Relaxed surfaces of Ca6ThO8 (Fm-3m)

Miller indices refer to the conventional cell with roughly a = 9.8 Å. A slab's termination, or an adsorbate's site, needn't be the most stable one. Unless it was free, the lattice is the bulk crystal's, which may come from another functional.

A (100) slab (18 Ca, 24 O and 3 Th atoms), relaxed in r2SCAN with the first 15 atoms held:
45
Lattice="6.8995 0 0 0 6.8995 0 0 0 27.973" pbc="T T F"
O 3.45 3.45 12.689
O 3.45 0 12.845
Ca 1.725 1.725 12.845
Ca 5.175 1.725 12.845
O 0 3.45 12.845
Ca 1.725 5.175 12.845
Ca 5.175 5.175 12.845
O 0 0 13.001
Th 0 0 15.284
Ca 3.45 0 15.284
O 1.614 1.614 15.284
O 5.285 1.614 15.284
Ca 0 3.45 15.284
O 1.614 5.285 15.284
O 5.285 5.285 15.284
O 0 0 7.738
O 3.45 3.45 8.048
O 3.45 0 8.149
Ca 1.634 1.634 8.065
Ca 5.266 1.634 8.065
O 0 3.45 8.149
Ca 1.634 5.266 8.065
Ca 5.266 5.266 8.065
Ca 3.45 0 10.449
O 1.834 1.834 10.422
O 5.065 1.834 10.422
Ca 0 3.45 10.449
Th 3.45 3.45 10.361
O 1.834 5.065 10.422
O 5.065 5.065 10.422
O 0 0 17.56
O 3.45 0 17.712
Ca 1.747 1.747 17.723
Ca 5.153 1.747 17.723
O 0 3.45 17.712
Ca 1.747 5.153 17.723
Ca 5.153 5.153 17.723
O 3.45 3.45 18.067
Ca 3.45 0 20.026
O 1.891 1.891 20.037
O 5.009 1.891 20.037
Ca 0 3.45 20.026
O 1.891 5.009 20.037
O 5.009 5.009 20.037
Th 3.45 3.45 20.352

A (211) slab (36 Ca, 48 O and 6 Th atoms), relaxed in r2SCAN:
90
Lattice="6.8995 0 0 0 16.9003 0 0 0 27.5703" pbc="T T F"
Ca 5.366 6.183 7.947
O 1.719 10.235 8.093
O 5.304 10.192 8.19
Th 0.05 11.467 8.652
O 3.712 7.198 8.946
Ca 3.504 11.246 8.936
Ca 3.309 2.924 9.039
O 6.844 7.114 9.105
O 3.482 15.77 9.159
O 0.03 15.673 9.312
O 4.907 4.412 9.352
Ca 1.75 8.484 9.47
Ca 1.748 16.802 9.782
Ca 5.214 16.832 9.755
Ca 5.315 8.651 9.901
O 1.87 4.199 10.004
O 1.746 12.597 9.951
O 5.242 12.606 9.952
O 0.072 10.181 10.533
Ca 3.493 14.118 10.575
Th 3.455 5.743 10.687
Ca 0.04 14.056 10.718
O 3.499 1.592 10.763
Ca 0.083 5.729 10.843
O 3.501 9.888 10.904
O 0.019 1.42 11.016
O 1.872 6.947 11.733
O 5.063 6.925 11.79
Ca 1.719 11.193 11.785
Ca 5.263 11.264 11.822
Ca 5.209 2.816 11.878
Ca 1.75 2.858 11.897
O 1.794 15.499 11.877
O 5.177 15.499 11.886
O 3.541 4.378 12.571
Th 0.035 16.83 12.71
Ca 3.484 0.022 12.81
O 0.002 4.241 12.799
Ca 3.434 8.47 12.756
O 0.039 12.65 12.862
O 3.495 12.65 12.901
O 1.611 1.254 13.678
O 5.346 1.281 13.65
Ca 1.755 5.632 13.804
Ca 5.204 5.635 13.766
Ca 1.762 14.073 13.774
Ca 5.211 14.094 13.797
O 1.896 9.985 13.92
O 5.061 10.013 13.892
O 0.046 15.517 14.67
O 3.488 15.517 14.708
Ca 6.884 2.797 14.815
O 3.452 7.026 14.771
Ca 0.034 11.245 14.76
Th 3.484 11.337 14.86
O 0.091 6.889 14.999
Ca 1.813 0.003 15.748
Ca 5.199 8.409 15.674
Ca 1.76 8.451 15.693
O 1.727 12.668 15.685
O 5.244 12.668 15.694
Ca 5.169 0.074 15.785
O 1.613 4.342 15.78
O 5.322 4.32 15.838
O 3.469 9.846 16.554
O 0.051 1.379 16.667
Ca 3.533 5.538 16.727
O 0.049 9.675 16.807
Th 0.005 5.524 16.883
Ca 3.49 14.111 16.853
O 3.521 1.085 17.037
Ca 0.043 14.049 16.996
O 5.319 7.068 17.567
O 1.792 15.561 17.618
O 5.196 15.571 17.619
Ca 1.866 2.616 17.669
Ca 1.765 11.335 17.815
Ca 5.198 11.365 17.789
Ca 5.199 2.783 18.1
O 1.457 6.855 18.219
O 3.48 12.494 18.258
O 0.033 12.397 18.411
O 3.394 4.153 18.465
Ca 6.759 8.343 18.532
Ca 0.055 0.021 18.634
O 0.262 4.069 18.625
Th 3.5 16.7 18.919
O 1.854 1.075 19.38
O 5.169 1.032 19.477
Ca 1.917 5.084 19.623

A (210) slab (30 Ca, 40 O and 5 Th atoms), relaxed in r2SCAN with the first 30 atoms held:
75
Lattice="9.7574 0 0 -4.8787 10.9091 0 0 0 25.6478" pbc="T T F"
O 4.879 4.224 11.153
Ca 2.439 4.364 11.223
Ca 7.318 4.364 11.223
O -2.439 9.818 11.223
Ca 0 9.818 11.223
O 2.439 9.818 11.223
Ca 4.879 9.818 11.223
O 0 4.503 11.292
O 4.879 1.161 12.174
Ca 2.439 1.091 12.313
Ca 7.318 1.091 12.313
O -2.283 6.545 12.313
Th 0 6.545 12.313
O 2.283 6.545 12.313
O 0 1.021 12.453
O 0 8.587 13.334
Ca 0 3.273 13.404
O 2.439 3.273 13.404
Ca 4.879 3.273 13.404
O 7.318 3.273 13.404
Ca -2.439 8.727 13.404
Ca 2.439 8.727 13.404
O 4.879 8.867 13.474
O 0 5.524 14.355
Th 0 0 14.495
O 2.283 0 14.495
O 7.474 0 14.495
Ca -2.439 5.455 14.495
Ca 2.439 5.455 14.495
O 4.879 5.385 14.635
O 0 3.836 7.747
Th 4.879 8.855 7.781
Ca 2.154 3.518 8.1
O 4.879 3.515 8.129
Ca 7.604 3.518 8.1
O -2.784 8.892 8.118
O 2.784 8.892 8.118
Ca 0 5.584 9.05
O 4.879 10.635 8.991
Ca -2.414 10.826 9.148
Ca 2.414 10.826 9.148
O -2.425 5.433 9.219
O 2.425 5.433 9.219
O 4.879 0.066 9.269
Ca 4.879 5.459 9.259
O 4.879 7.735 9.701
O 2.57 2.173 9.986
Th 4.879 2.187 9.969
O 7.188 2.173 9.986
Ca -2.438 7.627 10.026
Ca 2.438 7.627 10.026
O 0 7.606 10.245
O 0 2.039 15.58
O -2.429 7.651 15.626
O 2.429 7.651 15.626
Ca 4.879 7.658 15.643
Ca 0 7.775 15.638
Ca 2.405 2.273 15.674
Ca 7.352 2.273 15.674
O 4.879 2.429 15.767
O 2.652 4.471 16.543
O 7.105 4.471 16.543
Ca -2.286 9.894 16.541
Ca 2.286 9.894 16.541
O 4.879 9.904 16.585
O 0 9.807 16.742
Th 4.879 4.45 16.778
Ca 4.879 0.885 17.495
O 2.43 0.978 17.535
O 7.328 0.978 17.535
Ca -2.097 6.37 17.576
Ca 2.097 6.37 17.576
O 4.879 6.459 17.612
O 0 6.706 17.645
Ca 0 1.006 17.661

A (311) slab (48 Ca, 64 O and 8 Th atoms), relaxed in r2SCAN with the first 46 atoms held:
120
Lattice="11.9503 0 0 3.9834 13.2116 0 0 0 27.3878" pbc="T T F"
O 4.111 0.677 11.535
O 5.043 3.769 11.535
O 6.103 7.283 11.535
O 7.035 10.375 11.535
Th 5.975 1.802 12.223
Ca 11.95 1.802 12.223
Ca 6.971 5.104 12.223
Ca 12.946 5.104 12.223
Th 7.967 8.407 12.223
Ca 13.942 8.407 12.223
Ca 8.963 11.71 12.223
Ca 14.938 11.71 12.223
O 7.839 2.926 12.911
O 8.899 6.44 12.911
O 9.831 9.531 12.911
O 10.891 13.046 12.911
O 1.992 3.003 12.958
O 3.983 9.608 12.958
O 2.924 6.325 13.1
O 4.915 12.931 13.1
Ca 2.988 0.901 13.694
Ca 8.963 0.901 13.694
Ca 3.983 4.204 13.694
Ca 4.979 7.507 13.694
Ca 10.954 7.507 13.694
Ca 5.975 10.809 13.694
O 5.043 2.083 14.288
O 7.035 8.688 14.288
O 5.975 5.405 14.429
O 7.967 12.011 14.429
O 11.018 1.967 14.477
O 12.078 5.482 14.477
O 13.01 8.573 14.477
O 14.07 12.087 14.477
Th 0 0 15.165
Ca 5.975 0 15.165
Ca 0.996 3.303 15.165
Ca 6.971 3.303 15.165
Th 1.992 6.606 15.165
Ca 7.967 6.606 15.165
Ca 2.988 9.909 15.165
Ca 8.963 9.909 15.165
O 1.864 1.124 15.853
O 2.924 4.639 15.853
O 3.856 7.73 15.853
O 4.915 11.244 15.853
Ca 9.048 4.437 8.128
O 6.046 5.6 8.112
Ca 4.619 7.236 8.191
O 10.114 2.581 8.709
O 10.973 5.404 8.691
O 6.117 8.685 8.818
O 12.278 8.932 8.813
O 13.192 12.234 8.819
O 4.233 2.354 8.904
O 7.264 12.171 8.862
Th 12.12 3.509 9.141
Th 13.98 10.242 9.052
Ca 4.951 0.299 9.181
Ca 7.972 10.22 9.204
Ca 5.857 3.673 9.266
Ca 10.814 0.36 9.392
Ca 7.254 6.881 9.419
Ca 12.894 6.903 9.385
O 3.047 8.182 9.636
O 1.73 4.756 10.023
O 0.869 1.525 10.103
O 8.166 4.772 10.129
O 3.894 11.439 10.106
O 7.035 1.553 10.204
O 9.063 8.051 10.205
O 9.946 11.384 10.214
Ca 5.943 12.633 10.433
Ca 3.066 2.807 10.641
Ca 4.977 9.284 10.67
Ca 10.984 9.376 10.657
Ca 11.886 12.555 10.667
Ca 9.009 2.69 10.855
Ca 10.078 5.937 10.874
O 13.199 10.401 11.144
O 11.194 3.802 11.179
O 12.015 7.161 11.533
O 9.997 0.626 11.55
O 7.955 1.231 15.837
O 9.902 7.792 15.854
O 8.694 4.539 16.232
O 10.708 11.171 16.22
Ca 9.91 2.43 16.568
Ca 10.889 5.707 16.578
Ca 12.866 12.227 16.581
Ca 4.981 5.933 16.724
Ca 6.945 12.227 16.675
Ca 11.981 9.029 16.754
Ca 4.018 2.409 16.974
O 13.905 10.225 17.127
O 10.929 0.367 17.202
O 12.844 6.848 17.188
O 5.07 0.283 17.284
O 6.069 3.532 17.283
O 7.157 6.746 17.333
O 11.746 3.645 17.408
O 8.041 10.305 17.596
Ca 7.117 1.472 17.998
Ca 9.013 8.067 17.973
Ca 2.104 4.871 18.145
Ca 3.618 11.457 18.148
Ca 1.072 1.325 18.158
Th 7.703 4.842 18.233
Ca 3.117 8.202 18.177
Th 9.963 11.456 18.312
O 2.581 2.775 18.518
O 3.78 6.148 18.482
O 11.728 12.673 18.523
O 10.641 9.423 18.576
O 5.707 12.404 18.563
O 8.866 2.958 18.71
O 9.695 5.814 18.717
Ca 6.292 10.377 19.15
O 4.36 9.687 19.158
Ca 10.713 3.976 19.293
